Relaxed point defects in CaZr12C8O8 (R-3m)

Each is one defect in a periodic cell, named by the atoms that it adds and removes. Nearby atoms may have rearranged, and its site needn't be the most stable one. Unless it was free, the lattice is the bulk crystal's, which may come from another functional.

One interstitial He atom (C24Ca3HeO24Zr36), relaxed in r2SCAN with the lattice free:
88
Lattice="-9.8631 -5.6945 0.0023 0.0009 -11.3906 0.0009 -0.0017 -3.7978 11.0068" pbc="T T T"
O -8.319 -16.19 1.667
O -6.578 -13.177 1.666
O -8.125 -10.503 1.674
O -5.031 -10.494 1.666
O -1.553 -10.493 1.665
O -3.292 -7.481 1.665
O -4.84 -4.799 1.665
O -1.743 -4.799 1.665
O -0.011 -1.779 1.672
O -3.292 -13.286 1.801
O -6.577 -7.59 1.808
O -0.004 -7.592 1.8
Zr -6.579 -15.186 2.721
Zr -3.292 -9.49 2.721
Zr -0.006 -3.796 2.727
Zr -8.243 -12.349 2.792
Zr -4.914 -12.35 2.793
Zr -1.668 -12.349 2.792
Zr -6.579 -9.467 2.795
Zr -0.004 -9.466 2.792
Zr -8.204 -6.653 2.796
Zr -4.956 -6.654 2.792
Zr -1.628 -6.654 2.79
Zr -3.292 -3.771 2.79
C -8.202 -14.249 4.091
C -4.955 -14.248 4.09
C -6.578 -11.389 4.146
C -3.292 -11.363 4.091
C -0.004 -11.388 4.145
C -8.244 -8.552 4.092
C -4.914 -8.553 4.091
C -1.668 -8.553 4.089
C -6.579 -5.668 4.091
C -3.291 -5.693 4.144
C -0.004 -5.669 4.09
C -1.628 -2.858 4.09
Zr -8.222 -16.134 5.501
Zr -4.934 -16.134 5.5
Zr -6.578 -13.287 5.499
Zr -3.291 -13.287 5.5
Zr -0.003 -13.286 5.501
Zr -8.223 -10.439 5.501
Zr -4.935 -10.438 5.5
Zr -1.647 -10.439 5.5
Zr -6.579 -7.591 5.501
Zr -3.291 -7.591 5.5
Zr -0.003 -7.592 5.498
Zr -1.648 -4.744 5.499
C -8.243 -18.019 6.911
C -6.578 -15.186 6.855
C -3.289 -15.21 6.909
C -8.201 -12.325 6.909
C -4.955 -12.325 6.909
C -1.626 -12.325 6.91
C -6.578 -9.513 6.909
C -3.291 -9.49 6.856
C -0.003 -9.515 6.908
C -4.914 -6.63 6.91
C -1.669 -6.63 6.908
C -0.004 -3.794 6.853
Zr -6.578 -17.107 8.208
Zr -8.241 -14.224 8.206
Zr -4.914 -14.224 8.208
Zr -1.667 -14.224 8.207
Zr -3.29 -11.412 8.209
Zr -8.202 -8.528 8.209
Zr -4.955 -8.528 8.209
Zr -1.626 -8.529 8.207
Zr -0.003 -5.715 8.204
Zr -6.576 -11.387 8.272
Zr -0.003 -11.388 8.279
Zr -3.291 -5.693 8.278
O -3.29 -13.287 9.199
O -6.578 -7.59 9.199
O -0.005 -7.593 9.191
O -8.126 -16.078 9.335
O -5.028 -16.08 9.335
O -6.572 -13.403 9.327
O -0.003 -13.396 9.334
O -8.321 -10.374 9.327
O -4.84 -10.384 9.334
O -1.743 -10.383 9.334
O -3.291 -7.702 9.334
O -1.551 -4.688 9.333
Ca -6.574 -15.194 11.004
Ca -0.009 -15.177 11.003
He -8.224 -12.337 11.004
Ca -3.292 -9.49 11.003
